Relaxed structures from a DFT study of CHNH adsorbed on Co(0001)

They can include metastable forms and reference structures, such as a clean host or a free molecule. Learned potentials proposed many of the starting structures, and made any amorphous part.

A slab (CCo64H2N, net moment 103.4 μB), relaxed in rev-vdW-DF2 with the first 32 atoms held:
68
Lattice="9.913 0 0 -4.9565 8.5849 0 0 0 22.5" pbc="T T F"
Co 0 1.431 6
Co 2.478 1.431 6
Co 4.957 1.431 6
Co 7.435 1.431 6
Co -1.239 3.577 6
Co 1.239 3.577 6
Co 3.717 3.577 6
Co 6.196 3.577 6
Co -2.478 5.723 6
Co 0 5.723 6
Co 2.478 5.723 6
Co 4.957 5.723 6
Co -3.717 7.87 6
Co -1.239 7.87 6
Co 1.239 7.87 6
Co 3.717 7.87 6
Co 1.239 0.715 8.001
Co 3.717 0.715 8.001
Co 6.196 0.715 8.001
Co 8.674 0.715 8.001
Co 0 2.862 8.001
Co 2.478 2.862 8.001
Co 4.957 2.862 8.001
Co 7.435 2.862 8.001
Co -1.239 5.008 8.001
Co 1.239 5.008 8.001
Co 3.717 5.008 8.001
Co 6.196 5.008 8.001
Co -2.478 7.154 8.001
Co 0 7.154 8.001
Co 2.478 7.154 8.001
Co 4.957 7.154 8.001
Co 0.008 1.437 10.036
Co 2.48 1.435 10.037
Co 4.963 1.418 10.041
Co 7.437 1.417 10.04
Co -1.236 3.57 10.029
Co 1.246 3.592 10.046
Co 3.726 3.569 10.029
Co 6.202 3.57 10.031
Co -2.475 5.724 10.028
Co 4.966 5.725 10.028
Co -3.711 7.873 10.028
Co -1.235 7.873 10.037
Co 3.725 7.872 10.035
Co 0.004 5.725 10.056
Co 2.487 5.725 10.057
Co 1.244 7.853 10.062
Co 1.243 0.719 11.975
Co 3.693 0.732 11.971
Co 6.198 0.696 12.021
Co 8.706 0.733 11.97
Co 4.968 2.841 11.968
Co 7.433 2.839 11.967
Co 0.005 2.882 11.975
Co 2.482 2.88 11.975
Co -1.274 4.98 11.962
Co 1.247 5.039 12.036
Co 3.761 4.98 11.964
Co 6.2 4.993 11.969
Co -2.493 7.147 11.97
Co 4.98 7.146 11.97
Co -0.12 7.142 12.072
Co 2.606 7.149 12.07
N 1.239 6.52 13.443
C 1.246 7.901 13.392
H 1.237 6.101 14.382
H 1.246 8.418 14.366

A slab (CCo64H2N, net moment 103.5 μB), relaxed in rev-vdW-DF2 with the first 32 atoms held:
68
Lattice="9.913 0 0 -4.9565 8.5849 0 0 0 22.5" pbc="T T F"
Co 0 1.431 6
Co 2.478 1.431 6
Co 4.957 1.431 6
Co 7.435 1.431 6
Co -1.239 3.577 6
Co 1.239 3.577 6
Co 3.717 3.577 6
Co 6.196 3.577 6
Co -2.478 5.723 6
Co 0 5.723 6
Co 2.478 5.723 6
Co 4.957 5.723 6
Co -3.717 7.87 6
Co -1.239 7.87 6
Co 1.239 7.87 6
Co 3.717 7.87 6
Co 1.239 0.715 8.001
Co 3.717 0.715 8.001
Co 6.196 0.715 8.001
Co 8.674 0.715 8.001
Co 0 2.862 8.001
Co 2.478 2.862 8.001
Co 4.957 2.862 8.001
Co 7.435 2.862 8.001
Co -1.239 5.008 8.001
Co 1.239 5.008 8.001
Co 3.717 5.008 8.001
Co 6.196 5.008 8.001
Co -2.478 7.154 8.001
Co 0 7.154 8.001
Co 2.478 7.154 8.001
Co 4.957 7.154 8.001
Co 0.009 1.438 10.031
Co 2.482 1.438 10.033
Co 4.97 1.418 10.044
Co 7.432 1.416 10.043
Co -1.237 3.57 10.024
Co 1.246 3.588 10.033
Co 3.727 3.57 10.025
Co 6.202 3.569 10.032
Co -2.476 5.72 10.027
Co 4.967 5.722 10.028
Co -3.711 7.872 10.026
Co -1.235 7.872 10.032
Co 3.725 7.87 10.033
Co 0.003 5.728 10.06
Co 2.489 5.729 10.062
Co 1.245 7.853 10.054
Co 1.244 0.72 11.972
Co 3.685 0.735 11.961
Co 6.197 0.694 12.02
Co 8.717 0.735 11.959
Co 4.967 2.843 11.966
Co 7.434 2.84 11.966
Co 0.008 2.885 11.966
Co 2.48 2.884 11.968
Co -1.265 4.983 11.968
Co 1.247 5.045 12.035
Co 3.754 4.985 11.969
Co 6.201 4.993 11.966
Co -2.492 7.145 11.965
Co 4.981 7.145 11.967
Co -0.117 7.138 12.069
Co 2.606 7.142 12.075
C 1.231 6.413 13.422
N 1.254 7.795 13.433
H 1.219 5.925 14.409
H 1.259 8.239 14.36

A slab (CCo64H2N, net moment 103 μB), relaxed in rev-vdW-DF2 with the first 32 atoms held:
68
Lattice="9.913 0 0 -4.9565 8.5849 0 0 0 22.5" pbc="T T F"
Co 0 1.431 6
Co 2.478 1.431 6
Co 4.957 1.431 6
Co 7.435 1.431 6
Co -1.239 3.577 6
Co 1.239 3.577 6
Co 3.717 3.577 6
Co 6.196 3.577 6
Co -2.478 5.723 6
Co 0 5.723 6
Co 2.478 5.723 6
Co 4.957 5.723 6
Co -3.717 7.87 6
Co -1.239 7.87 6
Co 1.239 7.87 6
Co 3.717 7.87 6
Co 1.239 0.715 8.001
Co 3.717 0.715 8.001
Co 6.196 0.715 8.001
Co 8.674 0.715 8.001
Co 0 2.862 8.001
Co 2.478 2.862 8.001
Co 4.957 2.862 8.001
Co 7.435 2.862 8.001
Co -1.239 5.008 8.001
Co 1.239 5.008 8.001
Co 3.717 5.008 8.001
Co 6.196 5.008 8.001
Co -2.478 7.154 8.001
Co 0 7.154 8.001
Co 2.478 7.154 8.001
Co 4.957 7.154 8.001
Co 2.481 1.424 10.031
Co 4.961 1.428 10.032
Co 7.439 1.426 10.033
Co -1.229 3.569 10.041
Co 3.725 3.582 10.016
Co 6.202 3.574 10.035
Co -2.477 5.723 10.037
Co 0.017 5.712 10.047
Co 2.477 5.709 10.043
Co 4.961 5.726 10.041
Co -3.717 7.872 10.048
Co -1.234 7.859 10.03
Co 1.243 7.863 10.036
Co 3.719 7.865 10.033
Co 0.003 1.437 10.053
Co 1.247 3.573 10.071
Co 1.243 0.713 11.992
Co 3.737 0.696 11.967
Co 6.202 0.711 11.973
Co 8.665 0.707 11.975
Co 2.55 2.805 12.01
Co 4.959 2.853 11.972
Co 7.427 2.852 11.973
Co -1.278 5.023 11.954
Co 3.728 4.998 11.971
Co 6.189 5.002 11.981
Co 2.474 7.145 11.974
Co -2.481 7.16 11.98
Co -0.001 7.157 11.973
Co 4.947 7.158 11.982
Co -0.035 2.848 12.076
Co 1.234 5.039 12.07
C 1.428 2.768 13.525
N 0.738 3.939 13.585
H 1.466 2.138 14.427
H 0.224 4.176 14.442
